Relaxed structures from a DFT study of SiH2(CH3)2 adsorbed on Mo(110)

They can include metastable forms and reference structures, such as a clean host or a free molecule. Learned potentials proposed many of the starting structures, and made any amorphous part.

A slab (C2H8Mo64Si), relaxed in rev-vdW-DF2 with the first 32 atoms held:
75
Lattice="10.9074 0 0 -3.6358 10.2836 0 0 0 25" pbc="T T F"
Mo 0 0 6
Mo 2.727 0 6
Mo 5.454 0 6
Mo 8.181 0 6
Mo -0.909 2.571 6
Mo 1.818 2.571 6
Mo 4.545 2.571 6
Mo 7.272 2.571 6
Mo -1.818 5.142 6
Mo 0.909 5.142 6
Mo 3.636 5.142 6
Mo 6.363 5.142 6
Mo -2.727 7.713 6
Mo 0 7.713 6
Mo 2.727 7.713 6
Mo 5.454 7.713 6
Mo 0.909 1.285 8.226
Mo 3.636 1.285 8.226
Mo 6.363 1.285 8.226
Mo 9.089 1.285 8.226
Mo 0 3.856 8.226
Mo 2.727 3.856 8.226
Mo 5.454 3.856 8.226
Mo 8.181 3.856 8.226
Mo -0.909 6.427 8.226
Mo 1.818 6.427 8.226
Mo 4.545 6.427 8.226
Mo 7.272 6.427 8.226
Mo -1.818 8.998 8.226
Mo 0.909 8.998 8.226
Mo 3.636 8.998 8.226
Mo 6.363 8.998 8.226
Mo 5.463 0.022 10.443
Mo 9.072 5.126 10.443
Mo 0.005 7.709 10.438
Mo -0.905 2.572 10.47
Mo 1.819 2.57 10.458
Mo 4.544 2.572 10.457
Mo 7.271 2.571 10.472
Mo 3.629 5.147 10.46
Mo 6.362 5.143 10.457
Mo 0.898 5.151 10.481
Mo -2.719 7.709 10.469
Mo 2.714 7.72 10.482
Mo 5.455 7.712 10.458
Mo -3.633 10.282 10.462
Mo -0.903 10.277 10.469
Mo 4.545 10.28 10.47
Mo 0.906 1.283 12.609
Mo 3.624 1.299 12.607
Mo 6.358 1.29 12.597
Mo 9.091 1.285 12.602
Mo 0.003 3.832 12.595
Mo 2.739 3.825 12.593
Mo 5.45 3.859 12.597
Mo 8.176 3.859 12.597
Mo 4.578 6.427 12.593
Mo 7.255 6.434 12.607
Mo -1.847 9.019 12.609
Mo 3.66 9.004 12.595
Mo 6.365 9.002 12.609
Mo -0.934 6.431 12.657
Mo 1.871 6.39 12.654
Mo 0.897 9.022 12.658
H -0.826 6.174 14.449
H 1.185 9.003 14.447
H 2.451 5.991 14.725
Si 0.239 7.545 14.681
C 1.7 6.514 15.386
H -1.552 8.777 15.913
H 1.28 5.702 16.001
H 2.317 7.183 16.006
C -0.672 8.187 16.207
H -1.012 7.346 16.83
H -0.008 8.83 16.805

A slab (C2H8Mo64Si), relaxed in rev-vdW-DF2 with the first 32 atoms held:
75
Lattice="10.9074 0 0 -3.6358 10.2836 0 0 0 25" pbc="T T F"
Mo 0 0 6
Mo 2.727 0 6
Mo 5.454 0 6
Mo 8.181 0 6
Mo -0.909 2.571 6
Mo 1.818 2.571 6
Mo 4.545 2.571 6
Mo 7.272 2.571 6
Mo -1.818 5.142 6
Mo 0.909 5.142 6
Mo 3.636 5.142 6
Mo 6.363 5.142 6
Mo -2.727 7.713 6
Mo 0 7.713 6
Mo 2.727 7.713 6
Mo 5.454 7.713 6
Mo 0.909 1.285 8.226
Mo 3.636 1.285 8.226
Mo 6.363 1.285 8.226
Mo 9.089 1.285 8.226
Mo 0 3.856 8.226
Mo 2.727 3.856 8.226
Mo 5.454 3.856 8.226
Mo 8.181 3.856 8.226
Mo -0.909 6.427 8.226
Mo 1.818 6.427 8.226
Mo 4.545 6.427 8.226
Mo 7.272 6.427 8.226
Mo -1.818 8.998 8.226
Mo 0.909 8.998 8.226
Mo 3.636 8.998 8.226
Mo 6.363 8.998 8.226
Mo 5.471 0.016 10.443
Mo 9.08 5.12 10.444
Mo -0.005 7.716 10.438
Mo 8.182 -0.001 10.457
Mo -0.908 2.57 10.457
Mo 1.817 2.572 10.458
Mo 4.541 2.57 10.47
Mo 7.272 2.571 10.472
Mo 0.903 5.148 10.469
Mo 3.633 5.144 10.462
Mo 6.362 5.146 10.47
Mo -2.714 7.705 10.482
Mo 2.719 7.716 10.469
Mo 5.452 7.713 10.458
Mo -3.629 10.278 10.46
Mo -0.898 10.274 10.482
Mo 0.897 1.316 12.593
Mo 3.633 1.31 12.595
Mo 6.368 1.283 12.597
Mo 9.093 1.283 12.597
Mo 0.012 3.843 12.607
Mo 2.729 3.859 12.609
Mo 5.453 3.857 12.602
Mo 8.185 3.852 12.596
Mo 1.846 6.407 12.61
Mo 4.543 6.424 12.609
Mo 7.247 6.422 12.595
Mo 3.652 8.991 12.607
Mo 6.33 8.999 12.593
Mo -0.897 6.404 12.659
Mo -1.871 9.035 12.654
Mo 0.935 8.994 12.658
H -1.189 6.427 14.447
H 0.827 9.252 14.449
Si -0.238 7.881 14.683
H -2.453 9.431 14.727
C -1.696 8.917 15.387
H 1.531 6.617 15.916
H -2.309 8.254 16.017
H -1.273 9.735 15.992
C 0.669 7.235 16.209
H -0.007 6.618 16.821
H 1.036 8.075 16.819

A slab (C2H8Mo64Si), relaxed in rev-vdW-DF2 with the first 32 atoms held:
75
Lattice="10.9074 0 0 -3.6358 10.2836 0 0 0 25" pbc="T T F"
Mo 0 0 6
Mo 2.727 0 6
Mo 5.454 0 6
Mo 8.181 0 6
Mo -0.909 2.571 6
Mo 1.818 2.571 6
Mo 4.545 2.571 6
Mo 7.272 2.571 6
Mo -1.818 5.142 6
Mo 0.909 5.142 6
Mo 3.636 5.142 6
Mo 6.363 5.142 6
Mo -2.727 7.713 6
Mo 0 7.713 6
Mo 2.727 7.713 6
Mo 5.454 7.713 6
Mo 0.909 1.285 8.226
Mo 3.636 1.285 8.226
Mo 6.363 1.285 8.226
Mo 9.089 1.285 8.226
Mo 0 3.856 8.226
Mo 2.727 3.856 8.226
Mo 5.454 3.856 8.226
Mo 8.181 3.856 8.226
Mo -0.909 6.427 8.226
Mo 1.818 6.427 8.226
Mo 4.545 6.427 8.226
Mo 7.272 6.427 8.226
Mo -1.818 8.998 8.226
Mo 0.909 8.998 8.226
Mo 3.636 8.998 8.226
Mo 6.363 8.998 8.226
Mo 9.07 5.127 10.442
Mo 0.001 0.001 10.461
Mo 5.455 0.007 10.464
Mo -0.906 2.571 10.463
Mo 1.82 2.57 10.457
Mo 4.543 2.572 10.459
Mo 7.265 2.564 10.469
Mo 0.895 5.136 10.459
Mo 3.632 5.145 10.461
Mo 6.354 5.143 10.453
Mo -2.726 7.71 10.466
Mo 0.013 7.705 10.477
Mo 2.725 7.72 10.46
Mo 5.451 7.709 10.457
Mo -0.904 10.28 10.466
Mo 4.546 10.282 10.466
Mo 0.908 1.274 12.611
Mo 3.617 1.31 12.593
Mo 6.372 1.298 12.599
Mo 9.083 1.299 12.612
Mo 2.744 3.825 12.608
Mo 0.009 3.854 12.597
Mo 5.46 3.871 12.593
Mo 8.21 3.86 12.592
Mo -0.914 6.435 12.639
Mo 4.571 6.434 12.618
Mo 7.245 6.445 12.616
Mo -1.864 9.023 12.624
Mo 3.656 9.011 12.587
Mo 6.347 9.019 12.602
Mo 1.898 6.386 12.658
Mo 0.922 9.03 12.65
H -2.204 7.304 13.74
H 2.06 6.473 14.525
Si 0.508 7.071 14.698
H 1.03 9.735 14.701
C 0.822 8.845 15.361
H -0.06 9.147 15.947
H 1.704 8.793 16.021
H 0.001 5.039 16.055
C -0.016 6.12 16.247
H -1.042 6.403 16.528
H 0.654 6.35 17.091

A slab (C2H8Mo64Si), relaxed in rev-vdW-DF2 with the first 32 atoms held:
75
Lattice="10.9074 0 0 -3.6358 10.2836 0 0 0 25" pbc="T T F"
Mo 0 0 6
Mo 2.727 0 6
Mo 5.454 0 6
Mo 8.181 0 6
Mo -0.909 2.571 6
Mo 1.818 2.571 6
Mo 4.545 2.571 6
Mo 7.272 2.571 6
Mo -1.818 5.142 6
Mo 0.909 5.142 6
Mo 3.636 5.142 6
Mo 6.363 5.142 6
Mo -2.727 7.713 6
Mo 0 7.713 6
Mo 2.727 7.713 6
Mo 5.454 7.713 6
Mo 0.909 1.285 8.226
Mo 3.636 1.285 8.226
Mo 6.363 1.285 8.226
Mo 9.089 1.285 8.226
Mo 0 3.856 8.226
Mo 2.727 3.856 8.226
Mo 5.454 3.856 8.226
Mo 8.181 3.856 8.226
Mo -0.909 6.427 8.226
Mo 1.818 6.427 8.226
Mo 4.545 6.427 8.226
Mo 7.272 6.427 8.226
Mo -1.818 8.998 8.226
Mo 0.909 8.998 8.226
Mo 3.636 8.998 8.226
Mo 6.363 8.998 8.226
Mo 5.461 0.023 10.441
Mo 2.73 0.001 10.465
Mo -0.907 2.57 10.466
Mo 1.821 2.575 10.457
Mo 4.541 2.579 10.453
Mo 7.276 2.579 10.469
Mo 0.902 5.141 10.46
Mo 3.631 5.144 10.461
Mo 6.361 5.143 10.459
Mo 9.083 5.139 10.464
Mo -2.722 7.71 10.466
Mo 0.012 7.703 10.477
Mo 2.727 7.728 10.459
Mo 5.455 7.711 10.457
Mo 4.546 10.281 10.463
Mo 7.271 10.282 10.461
Mo 0.884 1.293 12.601
Mo 3.61 1.305 12.616
Mo 6.369 1.257 12.592
Mo 9.074 1.287 12.612
Mo -0.006 3.833 12.587
Mo 2.73 3.83 12.618
Mo 5.442 3.845 12.593
Mo 8.172 3.843 12.599
Mo -0.935 6.404 12.65
Mo 4.581 6.422 12.608
Mo 7.242 6.436 12.593
Mo -1.857 9.033 12.623
Mo 0.9 9 12.638
Mo 3.641 8.99 12.597
Mo 6.373 9.004 12.611
Mo 1.883 6.365 12.659
H -0.348 9.927 13.74
H 1.856 6.185 14.525
H -1.561 6.064 14.703
Si 0.774 7.449 14.698
C -0.793 6.561 15.362
H -1.373 7.293 15.945
H -0.449 5.75 16.025
H 2.515 8.617 16.054
C 1.493 8.261 16.248
H 0.876 9.126 16.534
H 1.51 7.549 17.088

A slab (C2H8Mo64Si), relaxed in rev-vdW-DF2 with the first 32 atoms held:
75
Lattice="10.9074 0 0 -3.6358 10.2836 0 0 0 25" pbc="T T F"
Mo 0 0 6
Mo 2.727 0 6
Mo 5.454 0 6
Mo 8.181 0 6
Mo -0.909 2.571 6
Mo 1.818 2.571 6
Mo 4.545 2.571 6
Mo 7.272 2.571 6
Mo -1.818 5.142 6
Mo 0.909 5.142 6
Mo 3.636 5.142 6
Mo 6.363 5.142 6
Mo -2.727 7.713 6
Mo 0 7.713 6
Mo 2.727 7.713 6
Mo 5.454 7.713 6
Mo 0.909 1.285 8.226
Mo 3.636 1.285 8.226
Mo 6.363 1.285 8.226
Mo 9.089 1.285 8.226
Mo 0 3.856 8.226
Mo 2.727 3.856 8.226
Mo 5.454 3.856 8.226
Mo 8.181 3.856 8.226
Mo -0.909 6.427 8.226
Mo 1.818 6.427 8.226
Mo 4.545 6.427 8.226
Mo 7.272 6.427 8.226
Mo -1.818 8.998 8.226
Mo 0.909 8.998 8.226
Mo 3.636 8.998 8.226
Mo 6.363 8.998 8.226
Mo 5.463 0.022 10.443
Mo 9.072 5.126 10.443
Mo 0.005 7.709 10.438
Mo -0.905 2.572 10.47
Mo 1.819 2.57 10.458
Mo 4.544 2.572 10.457
Mo 7.271 2.571 10.472
Mo 3.628 5.147 10.46
Mo 6.361 5.143 10.457
Mo 0.898 5.151 10.482
Mo -2.719 7.709 10.469
Mo 2.714 7.72 10.481
Mo 5.455 7.712 10.458
Mo -3.633 10.282 10.462
Mo -0.903 10.277 10.469
Mo 4.545 10.28 10.47
Mo 0.906 1.282 12.609
Mo 3.624 1.299 12.606
Mo 6.359 1.289 12.597
Mo 9.091 1.285 12.602
Mo 0.003 3.832 12.595
Mo 2.738 3.827 12.594
Mo 5.45 3.859 12.597
Mo 8.175 3.859 12.597
Mo 4.577 6.427 12.593
Mo 7.254 6.434 12.606
Mo -1.847 9.018 12.609
Mo 3.66 9.004 12.595
Mo 6.364 9.001 12.609
Mo -0.935 6.431 12.657
Mo 1.87 6.391 12.655
Mo 0.897 9.022 12.657
H -0.827 6.17 14.447
H 1.169 9.007 14.449
H 2.439 5.992 14.732
Si 0.232 7.547 14.682
C 1.691 6.518 15.392
H -1.553 8.802 15.903
H 1.27 5.71 16.01
H 2.311 7.187 16.008
C -0.687 8.192 16.202
H -1.051 7.352 16.812
H -0.02 8.817 16.816
